Relaxed structures from a DFT study of C on N's site in BN (F-43m)

They can include metastable forms and reference structures, such as a clean host or a free molecule. Learned potentials proposed many of the starting structures, and made any amorphous part.

A periodic cell (B256CN255, charge -1), relaxed in r2SCAN:
512
Lattice="0 14.4384 0 0 0 -14.4384 -14.4384 0 0" pbc="T T T"
B -9.027 1.807 -14.437
B -7.222 3.612 -14.437
B -12.635 5.414 -14.431
B -10.828 7.221 -14.431
B -1.804 9.022 -14.437
B 0.001 10.827 -14.437
N -11.733 4.497 -13.552
N -13.552 6.316 -13.552
N -9.912 6.318 -13.552
N -11.731 8.138 -13.552
N -11.732 0.902 -13.537
N -8.121 0.902 -13.536
N -4.513 0.902 -13.537
N -0.905 0.901 -13.538
N -13.54 2.703 -13.54
N -9.926 2.705 -13.537
N -6.317 2.707 -13.536
N -2.71 2.706 -13.538
N -8.119 4.512 -13.537
N -4.513 4.512 -13.537
N -0.908 4.509 -13.54
N -6.317 6.318 -13.537
N -2.709 6.317 -13.537
N -8.117 8.125 -13.54
N -4.512 8.123 -13.537
N -0.906 8.123 -13.537
N -13.537 9.93 -13.537
N -9.924 9.932 -13.54
N -6.315 9.929 -13.538
N -2.709 9.928 -13.536
N -11.731 11.732 -13.537
N -8.12 11.734 -13.538
N -4.512 11.732 -13.537
N -0.904 11.732 -13.536
N -13.537 13.536 -13.537
N -9.927 13.537 -13.537
N -6.317 13.537 -13.537
N -2.709 13.536 -13.537
B -12.634 0.001 -12.634
B -9.025 0.001 -12.633
B -5.415 0 -12.634
B -1.806 0 -12.634
B -10.831 1.809 -12.633
B -7.219 1.805 -12.632
B -3.611 1.805 -12.634
B -0.001 1.806 -12.636
B -12.635 3.617 -12.635
B -9.025 3.611 -12.628
B -5.416 3.611 -12.633
B -1.805 3.609 -12.636
B -14.432 5.414 -12.635
B -10.837 5.422 -12.627
B -7.224 5.416 -12.633
B -3.609 5.415 -12.634
B -12.627 7.213 -12.627
B -9.032 7.221 -12.635
B -5.416 7.22 -12.634
B -1.801 7.219 -12.633
B -10.828 9.017 -12.635
B -7.22 9.025 -12.636
B -3.609 9.024 -12.633
B 0 9.024 -12.628
B -12.633 10.825 -12.633
B -9.024 10.829 -12.636
B -5.415 10.829 -12.634
B -1.806 10.83 -12.632
B -10.829 12.633 -12.634
B -7.22 12.635 -12.634
B -3.61 12.634 -12.634
B 0 12.633 -12.633
N -13.537 0.902 -11.732
N -9.926 0.902 -11.731
N -6.316 0.901 -11.731
N -2.71 0.901 -11.732
N -11.732 2.707 -11.732
N -8.117 2.702 -11.73
N -4.513 2.707 -11.732
N -0.909 2.702 -11.733
N -13.552 4.497 -11.733
N -9.912 4.497 -11.73
N -6.317 4.512 -11.731
N -2.709 4.512 -11.732
C -11.732 6.317 -11.732
N -8.122 6.317 -11.732
N -4.513 6.317 -11.732
N -0.904 6.317 -11.732
N -13.552 8.138 -11.73
N -9.912 8.138 -11.733
N -6.317 8.123 -11.732
N -2.709 8.123 -11.731
N -11.732 9.927 -11.732
N -8.117 9.933 -11.733
N -4.513 9.928 -11.732
N -0.909 9.933 -11.73
N -13.537 11.732 -11.731
N -9.926 11.732 -11.732
N -6.316 11.733 -11.732
N -2.71 11.733 -11.731
N -11.732 13.536 -11.732
N -8.121 13.536 -11.732
N -4.513 13.536 -11.732
N -0.904 13.536 -11.732
B -10.829 0.001 -10.829
B -7.22 0 -10.829
B -3.61 0 -10.829
B 0 0.001 -10.83
B -12.633 1.809 -10.83
B -9.024 1.806 -10.827
B -5.415 1.805 -10.829
B -1.806 1.805 -10.831
B -10.828 3.617 -10.828
B -7.22 3.609 -10.827
B -3.609 3.611 -10.83
B 0 3.611 -10.835
B -12.627 5.422 -10.836
B -9.032 5.414 -10.828
B -5.416 5.415 -10.829
B -1.801 5.416 -10.83
B -14.432 7.221 -10.828
B -10.837 7.212 -10.836
B -7.224 7.219 -10.83
B -3.609 7.22 -10.829
B -12.635 9.017 -10.828
B -9.025 9.024 -10.835
B -5.416 9.024 -10.83
B -1.805 9.025 -10.827
B -10.831 10.825 -10.83
B -7.219 10.83 -10.831
B -3.611 10.83 -10.829
B -0.001 10.829 -10.827
B -12.634 12.633 -10.829
B -9.025 12.633 -10.83
B -5.415 12.634 -10.829
B -1.806 12.635 -10.829
N -11.731 0.902 -9.926
N -8.12 0.901 -9.925
N -4.512 0.902 -9.926
N -0.904 0.902 -9.927
N -13.537 2.705 -9.926
N -9.924 2.703 -9.923
N -6.315 2.706 -9.925
N -2.709 2.707 -9.927
N -11.731 4.497 -9.911
N -8.117 4.509 -9.923
N -4.512 4.512 -9.926
N -0.906 4.512 -9.926
N -13.552 6.318 -9.911
N -9.912 6.316 -9.911
N -6.317 6.317 -9.926
N -2.709 6.318 -9.926
N -11.733 8.138 -9.911
N -8.119 8.123 -9.926
N -4.513 8.122 -9.926
N -0.908 8.125 -9.923
N -13.54 9.932 -9.923
N -9.926 9.93 -9.926
N -6.317 9.928 -9.927
N -2.71 9.929 -9.925
N -11.732 11.732 -9.926
N -8.121 11.732 -9.927
N -4.513 11.732 -9.926
N -0.905 11.734 -9.925
N -13.537 13.537 -9.926
N -9.927 13.536 -9.926
N -6.317 13.536 -9.926
N -2.709 13.537 -9.926
B -12.634 0.001 -9.025
B -9.024 0 -9.024
B -5.415 0 -9.024
B -1.805 0.001 -9.025
B -10.828 1.806 -9.024
B -7.219 1.805 -9.023
B -3.609 1.806 -9.025
B 0.001 1.807 -9.026
B -12.628 3.611 -9.025
B -9.024 3.609 -9.024
B -5.414 3.61 -9.024
B -1.803 3.612 -9.026
B -10.828 5.414 -9.032
B -7.22 5.413 -9.024
B -3.609 5.415 -9.025
B 0 5.421 -9.025
B -12.635 7.221 -9.032
B -9.025 7.213 -9.025
B -5.416 7.219 -9.025
B -1.805 7.221 -9.024
B -10.836 9.024 -9.025
B -7.222 9.022 -9.026
B -3.611 9.025 -9.024
B -0.001 9.025 -9.024
B -12.636 10.829 -9.024
B -9.027 10.827 -9.026
B -5.416 10.829 -9.025
B -1.806 10.83 -9.024
B -10.83 12.633 -9.025
B -7.22 12.633 -9.025
B -3.61 12.634 -9.024
B -0.001 12.635 -9.024
N -13.537 0.902 -8.121
N -9.926 0.901 -8.12
N -6.316 0.902 -8.121
N -2.708 0.903 -8.122
N -11.731 2.702 -8.116
N -8.12 2.705 -8.119
N -4.512 2.707 -8.121
N -0.903 2.708 -8.122
N -13.537 4.512 -8.119
N -9.924 4.509 -8.117
N -6.315 4.511 -8.12
N -2.709 4.512 -8.121
N -11.732 6.317 -8.121
N -8.117 6.316 -8.116
N -4.513 6.317 -8.121
N -0.909 6.318 -8.116
N -13.54 8.125 -8.117
N -9.926 8.123 -8.119
N -6.317 8.122 -8.121
N -2.71 8.124 -8.12
N -11.733 9.933 -8.116
N -8.122 9.927 -8.122
N -4.513 9.928 -8.121
N -0.906 9.929 -8.119
N -13.538 11.734 -8.12
N -9.927 11.732 -8.121
N -6.317 11.732 -8.122
N -2.709 11.733 -8.121
N -11.732 13.536 -8.121
N -8.121 13.536 -8.121
N -4.513 13.536 -8.121
N -0.904 13.537 -8.121
B -10.829 0 -7.219
B -7.22 0 -7.219
B -3.61 0.001 -7.22
B 0 0.001 -7.22
B -12.633 1.805 -7.219
B -9.024 1.805 -7.219
B -5.414 1.805 -7.219
B -1.804 1.806 -7.221
B -10.828 3.609 -7.22
B -7.219 3.609 -7.219
B -3.609 3.611 -7.22
B 0.001 3.612 -7.221
B -12.633 5.416 -7.224
B -9.024 5.413 -7.22
B -5.415 5.414 -7.219
B -1.806 5.417 -7.219
B -10.831 7.219 -7.224
B -7.219 7.218 -7.219
B -3.611 7.22 -7.219
B -0.001 7.221 -7.22
B -12.636 9.025 -7.22
B -9.027 9.022 -7.221
B -5.416 9.024 -7.22
B -1.806 9.025 -7.219
B -10.831 10.83 -7.219
B -7.221 10.828 -7.221
B -3.611 10.829 -7.219
B -0.001 10.83 -7.219
B -12.635 12.635 -7.219
B -9.025 12.633 -7.22
B -5.415 12.634 -7.22
B -1.806 12.635 -7.219
N -11.731 0.901 -6.315
N -8.121 0.902 -6.316
N -4.512 0.902 -6.317
N -0.903 0.903 -6.317
N -13.537 2.707 -6.316
N -9.926 2.706 -6.315
N -6.316 2.707 -6.316
N -2.708 2.707 -6.317
N -11.731 4.512 -6.316
N -8.12 4.511 -6.315
N -4.512 4.512 -6.316
N -0.904 4.512 -6.316
N -13.537 6.318 -6.316
N -9.926 6.317 -6.316
N -6.316 6.317 -6.315
N -2.71 6.318 -6.315
N -11.732 8.123 -6.316
N -8.121 8.122 -6.316
N -4.513 8.123 -6.316
N -0.905 8.124 -6.315
N -13.538 9.929 -6.315
N -9.927 9.928 -6.316
N -6.317 9.927 -6.317
N -2.709 9.928 -6.316
N -11.732 11.733 -6.315
N -8.122 11.732 -6.317
N -4.513 11.732 -6.317
N -0.904 11.733 -6.316
N -13.537 13.537 -6.316
N -9.927 13.536 -6.316
N -6.317 13.536 -6.317
N -2.708 13.537 -6.317
B -12.634 0 -5.415
B -9.025 0 -5.414
B -5.415 0 -5.415
B -1.805 0.001 -5.415
B -10.829 1.805 -5.414
B -7.22 1.805 -5.414
B -3.61 1.806 -5.415
B 0 1.806 -5.415
B -12.634 3.611 -5.416
B -9.024 3.61 -5.414
B -5.415 3.61 -5.414
B -1.805 3.611 -5.415
B -10.829 5.415 -5.416
B -7.22 5.414 -5.414
B -3.61 5.415 -5.415
B 0 5.415 -5.416
B -12.634 7.22 -5.416
B -9.025 7.219 -5.416
B -5.415 7.219 -5.415
B -1.806 7.22 -5.414
B -10.83 9.024 -5.416
B -7.22 9.024 -5.415
B -3.61 9.025 -5.414
B -0.001 9.025 -5.414
B -12.635 10.83 -5.414
B -9.025 10.829 -5.415
B -5.415 10.829 -5.415
B -1.806 10.829 -5.414
B -10.83 12.634 -5.415
B -7.22 12.634 -5.415
B -3.61 12.634 -5.415
B -0.001 12.634 -5.414
N -13.537 0.902 -4.513
N -9.927 0.902 -4.512
N -6.317 0.902 -4.512
N -2.708 0.902 -4.513
N -11.732 2.707 -4.512
N -8.121 2.707 -4.512
N -4.513 2.707 -4.512
N -0.904 2.707 -4.513
N -13.537 4.512 -4.513
N -9.927 4.512 -4.512
N -6.317 4.512 -4.512
N -2.709 4.512 -4.513
N -11.732 6.317 -4.512
N -8.121 6.317 -4.512
N -4.513 6.317 -4.512
N -0.904 6.317 -4.512
N -13.537 8.122 -4.512
N -9.927 8.122 -4.513
N -6.317 8.123 -4.513
N -2.709 8.123 -4.512
N -11.732 9.928 -4.512
N -8.121 9.928 -4.513
N -4.513 9.927 -4.512
N -0.904 9.928 -4.512
N -13.537 11.732 -4.512
N -9.927 11.732 -4.513
N -6.317 11.732 -4.513
N -2.708 11.732 -4.512
N -11.732 13.536 -4.512
N -8.122 13.536 -4.512
N -4.513 13.536 -4.512
N -0.904 13.536 -4.512
B -10.83 0 -3.61
B -7.22 0.001 -3.61
B -3.61 0 -3.61
B -0.001 0 -3.61
B -12.635 1.805 -3.61
B -9.025 1.806 -3.609
B -5.415 1.805 -3.61
B -1.806 1.805 -3.61
B -10.83 3.611 -3.609
B -7.22 3.611 -3.609
B -3.61 3.61 -3.61
B -0.001 3.61 -3.611
B -12.634 5.415 -3.609
B -9.025 5.415 -3.609
B -5.415 5.415 -3.61
B -1.806 5.414 -3.61
B -10.829 7.22 -3.609
B -7.22 7.22 -3.61
B -3.61 7.219 -3.61
B 0 7.219 -3.609
B -12.634 9.024 -3.609
B -9.024 9.025 -3.611
B -5.415 9.025 -3.61
B -1.805 9.024 -3.609
B -10.829 10.83 -3.61
B -7.22 10.829 -3.61
B -3.61 10.829 -3.61
B 0 10.829 -3.609
B -12.634 12.634 -3.61
B -9.025 12.634 -3.61
B -5.415 12.634 -3.61
B -1.805 12.634 -3.61
N -11.732 0.901 -2.709
N -8.122 0.903 -2.708
N -4.513 0.902 -2.708
N -0.904 0.902 -2.709
N -13.538 2.706 -2.71
N -9.927 2.707 -2.708
N -6.317 2.707 -2.708
N -2.709 2.707 -2.709
N -11.732 4.512 -2.708
N -8.121 4.512 -2.708
N -4.513 4.512 -2.708
N -0.905 4.511 -2.71
N -13.537 6.317 -2.708
N -9.926 6.318 -2.708
N -6.316 6.318 -2.709
N -2.71 6.317 -2.709
N -11.731 8.123 -2.708
N -8.12 8.124 -2.71
N -4.512 8.123 -2.708
N -0.904 8.122 -2.708
N -13.537 9.928 -2.708
N -9.926 9.929 -2.71
N -6.316 9.928 -2.709
N -2.708 9.927 -2.708
N -11.731 11.733 -2.709
N -8.121 11.733 -2.709
N -4.512 11.732 -2.708
N -0.903 11.732 -2.708
N -13.537 13.536 -2.708
N -9.927 13.537 -2.708
N -6.317 13.537 -2.708
N -2.708 13.536 -2.708
B -12.635 0 -1.805
B -9.025 0.001 -1.805
B -5.415 0.001 -1.805
B -1.806 0 -1.805
B -10.831 1.805 -1.806
B -7.221 1.806 -1.804
B -3.611 1.805 -1.805
B -0.001 1.805 -1.806
B -12.636 3.609 -1.805
B -9.027 3.612 -1.803
B -5.416 3.611 -1.805
B -1.806 3.609 -1.806
B -10.831 5.416 -1.801
B -7.219 5.417 -1.806
B -3.611 5.414 -1.805
B -0.001 5.413 -1.805
B -12.633 7.219 -1.801
B -9.024 7.221 -1.805
B -5.415 7.22 -1.805
B -1.806 7.218 -1.806
B -10.828 9.025 -1.805
B -7.219 9.025 -1.806
B -3.609 9.024 -1.805
B 0.001 9.022 -1.803
B -12.633 10.83 -1.806
B -9.024 10.83 -1.806
B -5.414 10.829 -1.805
B -1.804 10.828 -1.804
B -10.829 12.635 -1.805
B -7.22 12.635 -1.805
B -3.61 12.634 -1.805
B 0 12.633 -1.805
N -13.538 0.901 -0.905
N -9.927 0.902 -0.904
N -6.317 0.903 -0.903
N -2.709 0.902 -0.904
N -11.733 2.702 -0.908
N -8.122 2.708 -0.903
N -4.513 2.707 -0.904
N -0.906 2.705 -0.905
N -13.54 4.509 -0.907
N -9.926 4.512 -0.906
N -6.317 4.512 -0.904
N -2.71 4.511 -0.905
N -11.732 6.317 -0.903
N -8.117 6.318 -0.908
N -4.513 6.317 -0.903
N -0.909 6.316 -0.908
N -13.537 8.123 -0.905
N -9.924 8.125 -0.907
N -6.315 8.124 -0.905
N -2.709 8.122 -0.904
N -11.731 9.933 -0.908
N -8.12 9.929 -0.905
N -4.512 9.928 -0.904
N -0.903 9.927 -0.903
N -13.537 11.732 -0.904
N -9.926 11.734 -0.905
N -6.316 11.733 -0.904
N -2.708 11.732 -0.903
N -11.732 13.536 -0.903
N -8.121 13.537 -0.904
N -4.513 13.536 -0.903
N -0.904 13.536 -0.904
B -10.83 0.001 0
B -7.22 0.001 0
B -3.61 0 0
B -0.001 0 -0.001
B -12.636 1.806 -0.001
B -5.416 1.806 0
B -1.806 1.805 -0.001
B -10.836 3.611 0
B -3.611 3.61 -0.001
B -0.001 3.609 -0.001
B -9.025 5.421 0
B -5.416 5.415 0
B -1.805 5.413 -0.001
B -7.22 7.221 -0.001
B -3.609 7.219 0
B 0 7.214 0
B -12.628 9.024 0
B -9.024 9.025 -0.001
B -5.414 9.025 -0.001
B -10.828 10.829 -0.001
B -7.219 10.83 -0.001
B -3.609 10.829 0
B -12.634 12.633 0
B -9.024 12.635 -0.001
B -5.415 12.634 0
B -1.805 12.633 0
